Relaxed crystal structures

SrAl12O19 (P63/mmc), relaxed in r2SCAN:
{"group": "P6_3/mmc", "cell": {"a": 5.572, "c": 21.923}, "sites": [["Sr", "2c", "1/3", "2/3", 0.25], ["Al", "2a", 0, 0, 0], ["Al", "2b", 0, 0, 0.25], ["Al", "4f", "1/3", "2/3", 0.5284], ["Al", "4f", "1/3", "2/3", 0.6906], ["Al", "12k", 0.1682, 0.3364, 0.1088], ["O", "4e", 0, 0, 0.1495], ["O", "4f", "1/3", "2/3", 0.0543], ["O", "6h", 0.8184, 0.6368, 0.25], ["O", "12k", 0.1548, 0.3096, 0.552], ["O", "12k", 0.4976, 0.9952, 0.1482]]}

Mg2MoO5 (C2/m), relaxed in r2SCAN:
{"group": "C2/m", "cell": {"a": 9.87, "b": 6.495, "c": 8.093, "beta": 120.26}, "sites": [["Mg", "4e", 0.25, 0.25, 0], ["Mg", "4i", 0.0536, 0, 0.196], ["Mo", "4i", 0.3959, 0, 0.7028], ["O", "4i", 0.1588, 0, 0.0485], ["O", "4i", 0.2455, 0, 0.4649], ["O", "4i", 0.3159, 0, 0.856], ["O", "8j", 0.0158, 0.2781, 0.7534]]}

Na2Te2O7 (Imma), relaxed in r2SCAN:
{"group": "Imma", "cell": {"a": 7.251, "b": 10.124, "c": 7.46}, "sites": [["Na", "4a", 0, 0, 0], ["Na", "4c", 0.25, 0.25, 0.25], ["Te", "4b", 0, 0, 0.5], ["Te", "4d", 0.25, 0.25, 0.75], ["O", "4e", 0, 0.25, 0.8406], ["O", "8h", 0, 0.0815, 0.2816], ["O", "16j", 0.2069, 0.1208, 0.5689]]}

Tl3LaO6 (P21/m), relaxed in r2SCAN:
{"group": "P2_1/m", "cell": {"a": 9.359, "b": 3.481, "c": 9.327, "beta": 108.88}, "sites": [["Tl", "2e", 0.01, 0.25, 0.1806], ["Tl", "2e", 0.33, 0.25, 0.9514], ["Tl", "2e", 0.5907, 0.25, 0.6682], ["La", "2e", 0.1951, 0.25, 0.5604], ["O", "2e", 0.1005, 0.25, 0.9638], ["O", "2e", 0.2528, 0.25, 0.302], ["O", "2e", 0.5542, 0.25, 0.8956], ["O", "2e", 0.5905, 0.25, 0.422], ["O", "2e", 0.7756, 0.25, 0.224], ["O", "2e", 0.9505, 0.25, 0.6033]]}

Tl3LaO6 (Ia-3), relaxed in r2SCAN:
{"group": "Ia-3", "cell": {"a": 10.82}, "sites": [["La", "8b", 0.25, 0.25, 0.25], ["Tl", "24d", 0.469, 0, 0.25], ["O", "48e", 0.3942, 0.1498, 0.3864]]}

Tl2O3 (P21/m), relaxed in r2SCAN:
{"group": "P2_1/m", "cell": {"a": 9.197, "b": 3.407, "c": 9.171, "beta": 106.76}, "sites": [["Tl", "2e", 0.0114, 0.25, 0.1828], ["Tl", "2e", 0.3301, 0.25, 0.9329], ["Tl", "2e", 0.5852, 0.25, 0.6663], ["Tl", "2e", 0.183, 0.25, 0.5482], ["O", "2e", 0.1052, 0.25, 0.9656], ["O", "2e", 0.2515, 0.25, 0.311], ["O", "2e", 0.5628, 0.25, 0.9011], ["O", "2e", 0.597, 0.25, 0.4227], ["O", "2e", 0.7799, 0.25, 0.2386], ["O", "2e", 0.9575, 0.25, 0.6078]]}
